Relaxed structures from a DFT study of interstitial H in amorphous In-Ga-Zn oxide (In:Ga:Zn = 1:3:6)

They can include metastable forms and reference structures, such as a clean host or a free molecule. Learned potentials proposed many of the starting structures, and made any amorphous part.

A periodic cell (Ga21HIn7O84Zn42, charge +1), relaxed in r2SCAN:
155
Lattice="12.4841 0 0 0 12.4841 0 0 0 12.4841" pbc="T T T"
Ga 3.616 7.52 0.047
O 6.79 2.91 0.139
Zn 1.099 5.145 0.164
O 0.504 10.934 0.361
Zn 11.365 3.655 0.528
Zn 2.356 11.626 0.604
Zn 6.271 4.759 0.682
O 9.629 2.759 0.834
O 2.467 6.176 1.05
O 11.227 0.529 1.162
O 8.107 0.212 1.297
O 1.688 0.817 1.298
In 10.64 6.946 1.341
O 8.972 5.635 1.42
O 0.181 8.156 1.405
O 4.762 1.502 1.522
O 0.661 3.756 1.544
O 6.152 10.252 1.493
O 4.471 7.615 1.689
Ga 9.638 1.195 1.84
Zn 6.645 1.585 1.838
Zn 3.812 3.216 1.765
O 10.128 8.776 2.241
Ga 0.205 0.364 2.31
O 5.244 4.59 2.297
Zn 1.161 6.785 2.411
Ga 5.627 8.78 2.429
Zn 3.861 5.935 2.504
Zn 7.352 11.308 2.625
Zn 8.861 4.25 2.713
O 2.904 11.204 2.699
Zn 4.088 0.274 2.798
H 3.51 10.474 2.942
O 7.149 8.022 3.027
O 7.646 2.633 3.058
In 12.041 9.195 3.094
Ga 1.143 3.25 3.222
O 11.824 6.485 3.153
O 12.162 11.347 3.355
O 6.001 12.42 3.393
O 2.974 3.264 3.5
Ga 8.785 8.825 3.455
O 0.318 1.659 3.624
O 10.535 3.735 3.609
O 9.783 0.817 3.653
Zn 6.248 3.865 3.871
O 2.577 6.556 3.858
O 8.613 10.606 3.854
O 4.74 9.325 3.96
Zn 1.6 11.137 4.212
Ga 11.498 5.114 4.281
O 1.415 9.172 4.314
O 7.798 4.908 4.407
Zn 7.247 6.683 4.405
Zn 10.322 11.433 4.378
Zn 11.095 2.096 4.455
Zn 3.132 8.359 4.489
Zn 8.243 1.628 4.589
O 0.705 4.406 4.676
O 3.846 0.761 4.786
O 8.928 7.594 4.812
Ga 3.649 2.599 5.112
O 11.309 8.976 5.055
Ga 5.498 12.473 5.144
O 5.397 3.109 5.426
Ga 1.84 5.768 5.387
Ga 10.456 7.523 5.749
In 5.747 9.179 5.813
O 7.094 0.622 5.887
O 10.71 5.629 5.906
O 1.33 11.675 5.941
Zn 8.851 4.748 6.039
O 6.389 7.132 6.128
Zn 0.521 8.882 6.088
O 8.699 2.79 6.173
O 11.336 1.663 6.292
O 0.666 6.875 6.292
O 3.883 8.182 6.343
O 5.043 11.114 6.304
O 3.267 5.169 6.365
O 10.23 11.384 6.35
O 2.409 2.422 6.464
Zn 6.737 2.487 6.716
Zn 2.46 0.416 6.768
Zn 4.703 6.371 6.847
O 7.521 9.63 6.836
Zn 12.115 11.961 6.82
Zn 0.47 2.404 7.001
In 8.169 11.622 7.011
Ga 9.897 2.044 7.397
Zn 12.091 5.792 7.51
O 9.994 7.925 7.489
In 7.922 7.537 7.606
O 12.306 9.913 7.65
Zn 10.341 9.8 7.652
Zn 2.685 3.965 7.751
O 0.704 4.113 7.94
O 8.421 5.429 7.852
Zn 3.184 8.809 7.943
O 3.848 0.454 8.117
O 0.624 0.697 8.078
Ga 4.938 11.458 8.146
O 9.05 0.658 8.235
O 6.789 2.733 8.573
O 5.333 5.962 8.637
O 6.695 11.763 8.643
O 10.483 3.18 8.701
O 1.699 8.055 8.804
Zn 5.686 4.167 8.858
O 4.262 9.978 8.976
Ga 9.481 4.677 9.135
O 3.765 3.4 9.267
O 11.164 5.654 9.297
Ga 0.511 9.405 9.266
O 9.413 10.423 9.326
O 7.25 8.216 9.445
Zn 6.986 1.06 9.552
Ga 3.708 1.527 9.617
Zn 7.392 10.114 9.573
Zn 9.991 12.336 9.683
Ga 0.91 0.079 9.765
In 12.348 3.878 9.847
O 1.515 10.818 9.888
Zn 2.1 6.932 10.27
In 5.759 7.114 10.376
O 5.245 1.127 10.506
O 11.695 12.465 10.536
O 2.153 1.183 10.564
O 11.918 8.727 10.629
Zn 3.192 10.061 10.649
O 1.425 5.164 10.677
O 8.969 4.314 10.883
Zn 3.304 4.458 10.91
Zn 11.298 6.793 10.862
Zn 9.925 9.307 10.937
O 8.473 1.048 11.002
O 3.877 6.311 11.072
O 6.994 10.927 11.359
O 12.381 2.813 11.552
O 2.29 8.485 11.613
O 5.009 8.656 11.639
Ga 8.47 2.79 11.812
O 6.667 5.894 11.772
O 9.724 7.561 11.777
Zn 8.543 6.019 12.007
O 9.856 10.995 12.039
Zn 4.998 1.955 12.131
O 3.882 11.165 12.103
Ga 8.29 11.976 12.069
Ga 11.511 11.811 12.247
Zn 1.578 2.137 12.302
Zn 0.582 9.087 12.28
Ga 5.506 10.319 12.264
O 3.364 3.183 12.36
O 11.668 5.629 12.466

A periodic cell (Ga21HIn7O84Zn42, charge +1), relaxed in HSE06:
155
Lattice="12.4841 0 0 0 12.4841 0 0 0 12.4841" pbc="T T T"
Ga 3.616 7.525 0.044
O 6.788 2.91 0.127
Zn 1.1 5.144 0.167
O 0.498 10.928 0.345
Zn 11.365 3.661 0.525
Zn 2.349 11.611 0.623
Zn 6.258 4.747 0.677
O 9.636 2.738 0.817
O 2.468 6.178 1.048
O 11.221 0.512 1.165
O 8.105 0.22 1.288
O 1.669 0.808 1.285
In 10.667 6.933 1.34
O 9.018 5.623 1.428
O 0.205 8.166 1.419
O 4.775 1.498 1.53
O 0.656 3.757 1.549
O 6.136 10.25 1.496
O 4.437 7.65 1.698
Ga 9.639 1.188 1.833
Zn 6.663 1.613 1.817
Zn 3.814 3.203 1.773
O 10.155 8.763 2.206
Ga 0.197 0.361 2.305
O 5.23 4.592 2.295
Zn 1.186 6.804 2.427
Ga 5.632 8.775 2.43
Zn 3.864 5.953 2.493
Zn 7.342 11.316 2.609
O 2.914 11.212 2.708
Zn 4.118 0.267 2.816
Zn 8.86 4.274 2.755
H 3.51 10.477 2.933
O 7.159 7.985 2.96
O 7.635 2.651 3.064
O 11.84 6.481 3.143
In 12.042 9.192 3.091
Ga 1.14 3.244 3.22
O 12.168 11.337 3.343
Ga 8.782 8.808 3.377
O 6.011 12.415 3.416
O 2.966 3.235 3.502
O 9.776 0.822 3.645
O 0.308 1.659 3.608
O 10.536 3.748 3.633
O 8.624 10.58 3.79
Zn 6.238 3.873 3.88
O 2.599 6.557 3.872
O 4.782 9.302 3.983
Zn 1.587 11.114 4.213
Ga 11.513 5.124 4.279
O 1.423 9.155 4.31
O 7.777 4.926 4.419
Zn 7.245 6.712 4.413
Zn 10.297 11.425 4.368
Zn 11.095 2.095 4.451
Zn 3.152 8.362 4.505
Zn 8.24 1.635 4.584
O 0.716 4.414 4.663
O 8.937 7.602 4.746
O 3.862 0.756 4.801
O 11.319 8.956 5.04
Ga 3.648 2.587 5.112
Ga 5.509 12.47 5.16
O 5.388 3.105 5.428
Ga 1.857 5.761 5.387
Ga 10.423 7.532 5.728
In 5.756 9.19 5.84
O 7.105 0.615 5.892
O 10.71 5.648 5.891
O 1.341 11.665 5.941
Zn 8.851 4.75 6.04
O 6.402 7.154 6.141
Zn 0.513 8.84 6.08
O 8.695 2.792 6.175
O 11.329 1.683 6.29
O 0.685 6.851 6.301
O 5.052 11.118 6.321
O 10.221 11.375 6.341
O 3.275 5.178 6.38
O 3.902 8.197 6.365
O 2.405 2.419 6.459
Zn 6.74 2.481 6.715
Zn 2.464 0.414 6.761
O 7.521 9.651 6.848
Zn 12.125 11.924 6.817
Zn 4.708 6.387 6.871
Zn 0.466 2.384 7.019
In 8.174 11.633 7.027
Ga 9.898 2.051 7.395
Zn 12.081 5.767 7.492
O 9.954 7.929 7.457
In 7.906 7.532 7.632
Zn 10.33 9.793 7.649
O 12.295 9.885 7.648
Zn 2.672 3.961 7.742
O 8.431 5.437 7.856
O 0.694 4.097 7.951
Zn 3.202 8.838 7.959
O 3.845 0.459 8.12
O 0.613 0.675 8.072
O 9.074 0.654 8.226
Ga 4.944 11.476 8.156
O 6.762 2.73 8.569
O 6.698 11.776 8.648
O 10.478 3.187 8.698
O 5.352 5.969 8.655
O 1.718 8.069 8.806
Zn 5.66 4.162 8.869
O 4.264 10.009 8.993
Ga 9.477 4.675 9.139
O 3.752 3.403 9.268
O 11.158 5.652 9.295
Ga 0.512 9.396 9.261
O 9.412 10.418 9.329
O 7.226 8.219 9.445
Zn 6.962 1.071 9.564
Ga 3.695 1.532 9.611
Zn 7.39 10.119 9.577
Zn 9.988 12.328 9.689
Ga 0.9 0.077 9.761
In 12.345 3.902 9.85
O 1.498 10.818 9.878
Zn 2.117 6.941 10.27
In 5.768 7.107 10.397
O 5.22 1.132 10.508
O 2.141 1.183 10.548
O 11.694 12.476 10.541
O 11.925 8.722 10.624
O 1.423 5.179 10.673
Zn 3.175 10.082 10.653
O 8.953 4.312 10.879
Zn 3.286 4.459 10.915
Zn 11.291 6.794 10.858
O 8.455 1.05 11.003
Zn 9.934 9.31 10.951
O 3.885 6.309 11.08
O 6.99 10.923 11.371
O 12.387 2.839 11.542
O 2.297 8.488 11.611
O 5.019 8.643 11.648
Ga 8.472 2.789 11.811
O 6.672 5.912 11.799
O 9.728 7.56 11.777
Zn 8.549 6.02 12.034
O 9.852 11.011 12.028
Zn 4.979 1.948 12.138
O 3.878 11.152 12.116
Ga 8.282 11.98 12.065
Ga 11.512 11.812 12.244
Zn 1.571 2.129 12.292
Zn 0.586 9.08 12.282
Ga 5.501 10.308 12.266
O 3.359 3.182 12.364
O 11.675 5.637 12.461

A periodic cell (Ga21In7O84Zn42), relaxed in r2SCAN:
154
Lattice="12.4841 0 0 0 12.4841 0 0 0 12.4841" pbc="T T T"
O 6.771 2.867 0.105
Zn 1.105 5.154 0.147
Ga 3.624 7.525 0.052
O 0.485 10.907 0.334
Zn 11.352 3.686 0.533
Zn 6.202 4.697 0.618
Zn 2.358 11.584 0.704
O 9.626 2.749 0.818
O 2.475 6.18 1.033
O 11.229 0.511 1.158
O 1.604 0.867 1.151
O 8.107 0.207 1.278
In 10.691 6.959 1.325
O 9.056 5.619 1.405
O 0.211 8.146 1.393
O 4.765 1.393 1.513
O 6.138 10.274 1.485
O 0.61 3.846 1.574
O 4.487 7.602 1.692
Ga 9.649 1.179 1.819
Zn 6.64 1.587 1.823
Zn 3.797 3.093 1.753
O 10.175 8.798 2.199
Ga 0.254 0.333 2.287
O 5.213 4.531 2.252
Zn 1.187 6.793 2.424
Ga 5.653 8.777 2.413
Zn 3.868 5.906 2.481
O 2.764 11.262 2.598
Zn 7.366 11.302 2.608
Zn 8.858 4.256 2.706
Zn 4.164 12.471 2.727
O 7.212 7.972 2.886
O 7.633 2.645 3.041
O 11.839 6.49 3.149
In 12.09 9.238 3.066
Ga 1.141 3.252 3.203
O 12.127 11.358 3.347
Ga 8.807 8.815 3.381
O 6.029 12.412 3.409
O 2.973 3.239 3.479
O 9.762 0.817 3.636
O 0.331 1.654 3.591
O 10.528 3.734 3.606
Zn 6.235 3.877 3.843
O 2.615 6.57 3.846
O 8.617 10.585 3.83
O 4.895 9.23 4.015
Zn 1.75 11.128 4.153
Ga 11.514 5.107 4.259
O 1.437 9.14 4.297
Zn 10.331 11.421 4.343
Zn 11.103 2.078 4.408
O 7.779 4.93 4.38
Zn 7.245 6.722 4.363
Zn 3.195 8.431 4.41
Zn 8.236 1.635 4.57
O 0.724 4.415 4.664
O 3.852 0.714 4.848
O 8.933 7.613 4.768
O 11.325 8.978 5.023
Ga 3.655 2.557 5.076
Ga 5.511 12.456 5.155
O 5.393 3.106 5.397
Ga 1.858 5.794 5.367
Ga 10.463 7.53 5.705
O 7.107 0.622 5.884
O 10.704 5.632 5.875
In 5.793 9.156 5.871
O 1.37 11.582 5.901
Zn 8.847 4.755 6.004
Zn 0.545 8.886 6.049
O 6.429 7.105 6.131
O 8.689 2.8 6.154
O 11.331 1.691 6.251
O 0.666 6.872 6.28
O 3.899 8.187 6.341
O 5.086 11.093 6.321
O 10.237 11.374 6.324
O 2.412 2.414 6.437
O 3.273 5.189 6.362
Zn 2.511 0.379 6.65
Zn 6.732 2.493 6.691
Zn 4.71 6.384 6.839
Zn 12.149 11.891 6.763
O 7.562 9.62 6.89
Zn 0.481 2.373 6.973
In 8.187 11.626 7.005
Ga 9.905 2.05 7.364
Zn 12.081 5.78 7.475
O 10.006 7.906 7.456
In 7.944 7.505 7.625
Zn 10.335 9.784 7.622
O 12.302 9.885 7.627
Zn 2.677 3.965 7.715
O 8.428 5.405 7.841
O 0.698 4.097 7.912
Zn 3.197 8.819 7.933
O 0.598 0.652 8.007
O 3.851 0.451 8.068
O 9.065 0.664 8.215
Ga 4.948 11.465 8.154
O 6.782 2.737 8.55
O 5.362 5.986 8.632
O 6.709 11.77 8.639
O 10.485 3.167 8.688
Zn 5.696 4.185 8.838
O 1.718 8.051 8.798
O 4.266 9.986 8.983
Ga 9.484 4.657 9.129
O 3.781 3.427 9.229
Ga 0.515 9.39 9.241
O 11.161 5.65 9.271
O 9.426 10.423 9.302
Zn 6.989 1.07 9.535
Ga 3.708 1.552 9.542
O 7.275 8.206 9.46
Zn 7.404 10.111 9.555
Ga 0.903 0.075 9.701
Zn 10.003 12.336 9.664
In 12.359 3.89 9.823
O 1.509 10.819 9.849
Zn 2.127 6.927 10.261
O 2.119 1.249 10.436
In 5.772 7.118 10.389
O 11.705 0.002 10.514
O 5.226 1.12 10.451
O 11.921 8.721 10.605
Zn 3.173 10.093 10.647
O 1.453 5.156 10.655
Zn 11.286 6.799 10.829
O 8.962 4.306 10.875
Zn 3.324 4.443 10.91
Zn 9.929 9.311 10.923
O 8.469 1.045 10.98
O 3.896 6.302 11.078
O 6.989 10.922 11.346
O 12.354 2.854 11.54
O 2.307 8.485 11.595
O 5.023 8.653 11.653
Ga 8.465 2.78 11.803
O 6.676 5.875 11.771
O 9.718 7.565 11.755
Zn 8.549 6.015 12.03
O 9.861 11.01 11.998
Ga 8.287 11.974 12.048
Zn 4.954 1.822 12.126
O 3.875 11.202 12.075
Zn 1.554 2.127 12.193
Ga 11.524 11.823 12.228
O 3.376 3.139 12.334
Zn 0.593 9.075 12.262
Ga 5.487 10.336 12.254
O 11.684 5.653 12.42

A periodic cell (Ga21HIn7O84Zn42, net moment 1 μB), relaxed in r2SCAN:
155
Lattice="12.4841 0 0 0 12.4841 0 0 0 12.4841" pbc="T T T"
O 6.923 2.981 0.123
Zn 1.245 5.001 0.105
Ga 3.586 7.516 0.05
H 6.255 0.389 0.297
O 0.508 10.833 0.342
Zn 11.344 3.819 0.599
Zn 6.239 4.719 0.587
Zn 2.29 11.555 0.656
O 9.716 2.707 0.851
O 1.589 0.875 0.965
O 2.462 6.229 1.022
O 11.351 0.431 1.25
O 8.214 0.164 1.316
In 10.692 6.966 1.337
O 9.141 5.527 1.361
O 4.595 1.445 1.486
Zn 6.61 1.634 1.544
O 0.192 8.128 1.457
O 6.249 10.187 1.474
Zn 3.757 3.205 1.598
O 4.513 7.614 1.648
O 0.508 4.047 1.743
Ga 9.767 1.124 1.83
O 5.19 4.555 2.197
Ga 0.475 0.217 2.338
O 10.151 8.778 2.264
Zn 1.098 6.634 2.383
Ga 5.676 8.744 2.434
Zn 3.85 5.934 2.458
Zn 7.325 11.363 2.64
Zn 8.842 4.162 2.661
O 2.323 11.66 2.683
Zn 3.923 0.201 2.868
O 7.214 7.918 2.914
O 7.508 2.572 2.966
In 12.073 9.177 3.147
Ga 1.162 3.247 3.225
O 11.783 6.494 3.216
O 3.001 3.22 3.434
Ga 8.772 8.82 3.429
O 12.107 11.302 3.44
O 5.822 12.294 3.354
O 0.417 1.61 3.585
O 9.763 0.808 3.656
O 10.484 3.676 3.656
Zn 6.197 3.852 3.782
O 2.579 6.542 3.833
O 8.556 10.591 3.873
O 4.858 9.216 4.001
O 7.78 4.873 4.332
Ga 11.489 5.054 4.26
Zn 1.61 11.071 4.325
Zn 11.169 2.009 4.373
Zn 7.253 6.664 4.382
Zn 3.179 8.37 4.443
O 1.438 9.119 4.383
Zn 10.309 11.409 4.35
Zn 8.218 1.659 4.509
O 0.706 4.383 4.707
O 8.889 7.633 4.838
O 3.833 0.766 4.883
Ga 3.652 2.63 5.085
O 11.328 8.938 5.103
Ga 5.482 12.432 5.126
O 5.395 3.143 5.394
Ga 1.835 5.781 5.366
Ga 10.441 7.492 5.732
O 7.091 0.599 5.815
O 10.683 5.601 5.882
In 5.789 9.169 5.856
Zn 8.832 4.714 5.979
O 8.667 2.764 6.138
O 6.408 7.111 6.117
Zn 0.534 8.847 6.146
O 1.407 11.552 6.084
O 11.347 1.664 6.235
O 3.276 5.186 6.337
O 0.675 6.853 6.32
O 5.054 11.099 6.323
O 10.235 11.358 6.335
O 2.403 2.45 6.44
O 3.903 8.199 6.359
Zn 2.532 0.437 6.663
Zn 6.717 2.452 6.672
Zn 4.695 6.392 6.838
Zn 12.133 11.912 6.835
O 7.526 9.649 6.93
Zn 0.467 2.394 6.973
In 8.197 11.657 6.989
Ga 9.915 2.046 7.337
Zn 12.054 5.768 7.472
O 9.982 7.889 7.484
In 7.92 7.5 7.612
Zn 10.324 9.768 7.63
Zn 2.65 4.007 7.717
O 12.283 9.908 7.689
O 8.384 5.386 7.816
O 0.682 4.107 7.908
Zn 3.222 8.927 7.918
O 3.906 0.535 8.049
O 0.563 0.71 8.063
Ga 4.974 11.528 8.144
O 9.109 0.662 8.215
O 6.727 2.686 8.537
O 10.483 3.202 8.633
O 5.389 6.001 8.62
O 6.728 11.825 8.642
Zn 5.762 4.214 8.799
O 1.759 8.144 8.794
O 4.29 10.067 8.998
Ga 9.477 4.679 9.099
O 3.805 3.488 9.2
O 11.131 5.686 9.258
Ga 0.541 9.449 9.29
O 9.446 10.432 9.319
Ga 3.748 1.64 9.516
O 7.272 8.221 9.452
Zn 7.433 10.128 9.495
Zn 6.985 1.092 9.62
Ga 0.938 0.102 9.725
Zn 10.047 12.346 9.675
In 12.326 3.94 9.814
O 1.568 10.859 9.905
Zn 2.114 6.972 10.228
O 2.19 1.258 10.444
In 5.771 7.141 10.376
O 5.195 1.173 10.514
O 11.747 0.014 10.557
O 1.434 5.218 10.559
O 11.943 8.726 10.618
Zn 3.238 10.064 10.673
Zn 3.328 4.488 10.835
Zn 11.324 6.794 10.85
O 9.003 4.325 10.857
Zn 9.953 9.312 10.927
O 8.512 1.048 10.998
O 3.896 6.347 11.05
O 7.043 10.923 11.323
O 12.264 2.94 11.548
O 2.303 8.53 11.614
O 4.95 8.725 11.576
Ga 8.571 2.798 11.823
O 6.695 5.979 11.802
O 9.745 7.573 11.774
Zn 8.578 6.016 12.015
O 9.914 11.004 12.011
Zn 1.451 2.166 12.102
Ga 8.346 11.966 12.065
Zn 4.625 0.707 12.207
O 3.974 11.281 12.17
Zn 0.557 8.99 12.302
Ga 5.606 10.271 12.268
Ga 11.576 11.819 12.268
O 2.903 3.496 12.415
O 11.783 5.714 12.436

A periodic cell (Ga21HIn7O84Zn42, net moment 1 μB), relaxed in HSE06:
155
Lattice="12.4841 0 0 0 12.4841 0 0 0 12.4841" pbc="T T T"
O 6.894 2.984 0.091
Zn 1.236 4.988 0.145
Ga 3.597 7.506 0.061
H 6.183 0.211 0.24
O 0.457 10.842 0.32
Zn 11.335 3.795 0.562
Zn 6.217 4.714 0.576
O 9.68 2.739 0.821
Zn 2.248 11.452 0.817
O 2.473 6.208 1.036
O 1.551 0.8 1.133
O 11.215 0.465 1.183
O 8.136 0.208 1.275
In 10.739 6.956 1.329
O 9.163 5.569 1.383
O 0.229 8.158 1.445
O 4.658 1.377 1.459
O 6.19 10.217 1.487
Zn 6.606 1.711 1.565
Zn 3.778 3.129 1.621
O 0.503 3.936 1.696
O 4.505 7.617 1.665
Ga 9.654 1.187 1.824
O 5.185 4.524 2.2
O 10.195 8.77 2.213
Ga 0.22 0.332 2.318
Zn 1.17 6.736 2.411
Ga 5.678 8.745 2.434
Zn 3.868 5.925 2.462
Zn 7.348 11.353 2.609
Zn 8.845 4.242 2.709
O 2.759 11.266 2.658
Zn 4.104 0.06 2.833
O 7.23 7.918 2.86
O 7.565 2.613 2.977
In 12.089 9.205 3.114
Ga 1.15 3.247 3.228
O 11.838 6.504 3.184
Ga 8.798 8.802 3.35
O 2.982 3.184 3.432
O 12.125 11.335 3.361
O 5.974 12.371 3.425
O 9.753 0.831 3.638
O 0.322 1.653 3.6
O 10.48 3.745 3.69
Zn 6.21 3.859 3.797
O 2.625 6.574 3.849
O 8.61 10.569 3.785
O 4.93 9.179 4.037
Zn 1.697 11.111 4.194
Ga 11.524 5.103 4.262
Zn 10.299 11.416 4.34
Zn 11.097 2.076 4.424
O 7.751 4.92 4.357
Zn 7.249 6.722 4.391
Zn 3.201 8.428 4.438
O 1.44 9.14 4.351
Zn 8.191 1.646 4.523
O 0.734 4.421 4.683
O 8.917 7.641 4.771
O 3.861 0.731 4.87
Ga 3.657 2.579 5.058
O 11.328 8.959 5.054
Ga 5.514 12.449 5.169
O 5.391 3.113 5.381
Ga 1.868 5.806 5.365
Ga 10.432 7.529 5.71
O 7.111 0.614 5.874
O 10.703 5.648 5.871
In 5.804 9.184 5.897
O 1.364 11.64 5.928
Zn 8.851 4.739 5.974
O 8.676 2.788 6.144
O 6.437 7.142 6.149
Zn 0.534 8.853 6.09
O 11.341 1.685 6.266
O 0.692 6.861 6.309
O 5.072 11.109 6.348
O 10.229 11.378 6.321
O 2.412 2.444 6.417
O 3.287 5.218 6.361
O 3.923 8.225 6.377
Zn 2.53 0.418 6.648
Zn 6.727 2.479 6.686
Zn 12.148 11.925 6.788
Zn 4.712 6.419 6.864
O 7.541 9.677 6.94
Zn 0.483 2.372 6.998
In 8.202 11.671 7.03
Ga 9.908 2.068 7.356
Zn 12.076 5.76 7.459
O 9.971 7.923 7.451
In 7.933 7.511 7.64
Zn 10.34 9.794 7.615
Zn 2.653 3.998 7.69
O 12.306 9.904 7.652
O 8.424 5.416 7.817
O 0.685 4.092 7.925
Zn 3.242 8.907 7.955
O 3.864 0.51 8.073
O 0.612 0.678 8.059
O 9.119 0.672 8.213
Ga 4.964 11.531 8.167
O 6.697 2.703 8.548
O 5.377 5.999 8.649
O 10.482 3.21 8.655
O 6.714 11.835 8.662
Zn 5.687 4.197 8.842
O 1.771 8.117 8.807
O 4.286 10.074 9.022
Ga 9.491 4.694 9.106
O 3.752 3.465 9.219
O 11.153 5.681 9.258
Ga 0.538 9.417 9.254
O 9.435 10.434 9.303
O 7.246 8.222 9.45
Ga 3.702 1.621 9.531
Zn 7.417 10.13 9.504
Zn 6.93 1.111 9.636
Ga 0.93 0.077 9.735
Zn 10.025 12.346 9.678
In 12.341 3.946 9.831
O 1.537 10.829 9.884
Zn 2.133 6.958 10.254
In 5.774 7.129 10.397
O 11.732 0.009 10.544
O 2.189 1.184 10.518
O 5.153 1.181 10.526
O 1.429 5.21 10.594
O 11.94 8.72 10.591
Zn 3.198 10.077 10.68
Zn 11.323 6.791 10.847
O 8.988 4.346 10.851
Zn 3.292 4.457 10.882
Zn 9.948 9.31 10.916
O 8.481 1.062 10.988
O 3.905 6.315 11.079
O 7.013 10.915 11.338
O 12.292 2.909 11.535
O 2.311 8.512 11.623
O 4.96 8.696 11.599
Ga 8.54 2.819 11.8
O 6.699 6 11.828
O 9.755 7.574 11.762
Zn 8.578 6.037 12.048
O 9.869 11.013 11.983
Ga 8.31 11.983 12.044
Zn 4.479 0.676 12.174
Zn 1.434 2.097 12.203
O 3.923 11.252 12.163
Ga 11.528 11.81 12.242
Zn 0.557 9.006 12.269
Ga 5.562 10.268 12.273
O 2.912 3.411 12.437
O 11.782 5.702 12.432

A periodic cell (Ga21HIn7O84Zn42, charge -1), relaxed in r2SCAN:
155
Lattice="12.4841 0 0 0 12.4841 0 0 0 12.4841" pbc="T T T"
O 6.932 2.975 0.139
Zn 1.242 5.001 0.098
Ga 3.591 7.522 0.052
H 6.403 0.05 0.154
O 0.51 10.883 0.318
Zn 11.319 3.874 0.614
Zn 6.224 4.697 0.579
Zn 2.317 11.615 0.617
O 9.728 2.708 0.854
O 1.621 0.919 0.988
O 2.448 6.248 1.016
O 11.39 0.454 1.255
In 10.692 6.996 1.33
O 8.279 0.171 1.386
O 9.187 5.51 1.358
O 4.654 1.44 1.49
O 0.19 8.149 1.457
O 6.264 10.151 1.472
Zn 6.643 1.608 1.556
Zn 3.772 3.142 1.571
O 4.51 7.595 1.66
Ga 9.804 1.125 1.845
O 0.476 4.13 1.788
O 5.183 4.547 2.193
Ga 0.502 0.222 2.336
O 10.15 8.796 2.275
Zn 3.827 5.905 2.445
Zn 1.076 6.618 2.368
Ga 5.687 8.719 2.432
Zn 7.329 11.363 2.62
Zn 8.842 4.147 2.659
O 2.33 11.665 2.667
Zn 3.941 0.216 2.833
O 7.233 7.898 2.909
O 7.533 2.575 2.992
Ga 1.167 3.265 3.22
O 11.768 6.525 3.231
In 12.085 9.188 3.152
O 3 3.239 3.429
Ga 8.769 8.828 3.441
O 12.117 11.308 3.438
O 5.811 12.237 3.369
O 0.43 1.624 3.582
O 9.803 0.816 3.681
O 10.484 3.679 3.667
Zn 6.197 3.842 3.765
O 2.564 6.535 3.828
O 8.55 10.595 3.885
O 4.874 9.177 4.009
Ga 11.492 5.06 4.248
O 7.779 4.874 4.335
Zn 1.639 11.076 4.313
Zn 10.309 11.414 4.346
Zn 11.192 2.021 4.388
Zn 7.255 6.662 4.387
Zn 3.186 8.352 4.433
O 1.452 9.122 4.385
Zn 8.238 1.642 4.516
O 0.7 4.388 4.718
O 3.829 0.764 4.878
O 8.885 7.647 4.862
Ga 3.645 2.623 5.072
O 11.337 8.95 5.103
Ga 5.473 12.423 5.129
O 5.387 3.148 5.385
Ga 1.824 5.788 5.368
Ga 10.461 7.492 5.719
O 7.087 0.596 5.817
O 10.686 5.602 5.875
In 5.782 9.171 5.873
Zn 8.847 4.697 5.967
O 8.678 2.753 6.145
O 6.401 7.111 6.116
Zn 0.546 8.866 6.147
O 1.407 11.541 6.072
O 11.348 1.67 6.25
O 3.261 5.2 6.346
O 0.662 6.865 6.32
O 5.042 11.097 6.335
O 10.234 11.361 6.331
O 2.4 2.455 6.435
O 3.894 8.202 6.366
Zn 2.511 0.437 6.68
Zn 6.717 2.459 6.651
Zn 4.687 6.397 6.846
Zn 12.129 11.91 6.823
Zn 0.467 2.403 6.98
O 7.521 9.654 6.95
In 8.201 11.665 7.005
Ga 9.916 2.036 7.358
Zn 12.043 5.78 7.478
O 10.005 7.882 7.473
In 7.943 7.482 7.579
Zn 10.332 9.767 7.63
Zn 2.641 4.01 7.716
O 12.289 9.915 7.689
O 8.396 5.375 7.802
O 0.671 4.115 7.911
Zn 3.202 8.931 7.921
O 0.587 0.699 8.036
O 3.88 0.525 8.066
O 9.113 0.656 8.234
Ga 4.965 11.533 8.158
O 6.744 2.706 8.513
O 10.485 3.206 8.645
O 5.349 5.98 8.625
O 6.72 11.826 8.653
Zn 5.726 4.193 8.792
O 1.74 8.149 8.8
O 4.284 10.059 8.997
Ga 9.47 4.679 9.105
O 3.784 3.484 9.199
O 11.119 5.699 9.265
Ga 0.527 9.46 9.302
O 9.448 10.412 9.292
O 7.268 8.159 9.41
Zn 7.442 10.072 9.436
Ga 3.72 1.633 9.54
Zn 6.96 1.116 9.609
Ga 0.912 0.106 9.715
In 12.32 3.956 9.825
Zn 9.964 12.325 9.768
O 1.564 10.869 9.899
Zn 2.112 6.982 10.237
O 2.131 1.3 10.417
In 5.768 7.125 10.375
O 11.732 0.044 10.548
O 5.186 1.212 10.494
O 1.429 5.229 10.543
O 11.92 8.762 10.634
Zn 3.239 10.067 10.678
Zn 3.317 4.486 10.833
Zn 11.303 6.837 10.843
O 9.002 4.327 10.864
O 8.477 1.052 10.993
Zn 9.893 9.366 10.975
O 3.889 6.34 11.055
O 7.156 10.677 11.294
O 12.266 2.988 11.579
O 2.296 8.532 11.613
O 4.948 8.698 11.585
Ga 8.569 2.792 11.831
O 6.694 5.977 11.813
O 9.722 7.6 11.788
Zn 8.575 6.015 12.03
O 9.851 11.118 11.955
Zn 1.448 2.169 12.097
Ga 8.165 12.001 12.107
Zn 4.882 0.606 12.23
O 3.986 11.247 12.15
Zn 0.563 9.031 12.308
Ga 5.642 10.253 12.252
Ga 11.545 11.848 12.261
O 2.857 3.543 12.432
O 11.786 5.756 12.424
